Relaxed crystal structures

Na2TiO3 (C2/c), relaxed in r2SCAN:
{"group": "C2/c", "cell": {"a": 9.891, "b": 6.444, "c": 5.53, "beta": 115.65}, "sites": [["Na", "8f", 0.1651, 0.0828, 0.0638], ["Ti", "4e", 0, 0.4161, 0.25], ["O", "4e", 0, 0.1415, 0.25], ["O", "8f", 0.1364, 0.4482, 0.065]]}

Na2TiTeO6 (R-3), relaxed in r2SCAN:
{"group": "R-3", "cell": {"a": 5.372, "c": 13.193}, "sites": [["Na", "6c", 0, 0, 0.2506], ["Ti", "3a", 0, 0, 0], ["Te", "3b", 0, 0, 0.5], ["O", "18f", 0.0043, 0.4372, 0.2495]]}

Na2TiTeO6 (R-3), relaxed in r2SCANh:
{"group": "R-3", "cell": {"a": 5.35, "c": 13.147}, "sites": [["Na", "6c", 0, 0, 0.2506], ["Ti", "3a", 0, 0, 0], ["Te", "3b", 0, 0, 0.5], ["O", "18f", 0.0045, 0.4381, 0.2494]]}

Na3AlTi2O6 (C2/m), relaxed in r2SCAN:
{"group": "C2/m", "cell": {"a": 5.165, "b": 8.927, "c": 5.626, "beta": 107.62}, "sites": [["Al", "2b", 0, 0.5, 0], ["Na", "2c", 0, 0, 0.5], ["Na", "4h", 0, 0.6675, 0.5], ["Ti", "4g", 0, 0.1635, 0], ["O", "4i", 0.2545, 0, 0.2029], ["O", "8j", 0.225, 0.3428, 0.1976]]}

Na3AlTi2O6 (C2/m), no spin, relaxed in r2SCAN:
{"group": "C2/m", "cell": {"a": 5.167, "b": 8.841, "c": 5.619, "beta": 106.54}, "sites": [["Al", "2b", 0, 0.5, 0], ["Na", "2c", 0, 0, 0.5], ["Na", "4h", 0, 0.6697, 0.5], ["Ti", "4g", 0, 0.1506, 0], ["O", "4i", 0.2637, 0, 0.2168], ["O", "8j", 0.23, 0.3426, 0.1917]]}

Na2UTiO6 (R-3), relaxed in r2SCAN:
{"group": "R-3", "cell": {"a": 5.572, "c": 13.781}, "sites": [["Na", "6c", 0, 0, 0.2508], ["U", "3a", 0, 0, 0], ["Ti", "3b", 0, 0, 0.5], ["O", "18f", 0.0104, 0.431, 0.248]]}

Na2TiTeO6 (R-3), relaxed in r2SCAN:
{"group": "R-3", "cell": {"a": 5.224, "c": 31.408}, "sites": [["Na", "6c", 0, 0, 0.1789], ["Na", "6c", 0, 0, 0.3193], ["Ti", "6c", 0, 0, 0.0784], ["Te", "6c", 0, 0, 0.4203], ["O", "18f", 0.6713, 0.9473, 0.1184], ["O", "18f", 0.3175, 0.0465, 0.3821]]}

Na2TiTeO6 (P-31c), relaxed in r2SCAN:
{"group": "P-31c", "cell": {"a": 5.216, "c": 10.578}, "sites": [["Te", "2a", 0, 0, 0.25], ["Ti", "2c", "1/3", "2/3", 0.25], ["Na", "4f", "1/3", "2/3", 0.5425], ["O", "12i", 0.0527, 0.3296, 0.3534]]}
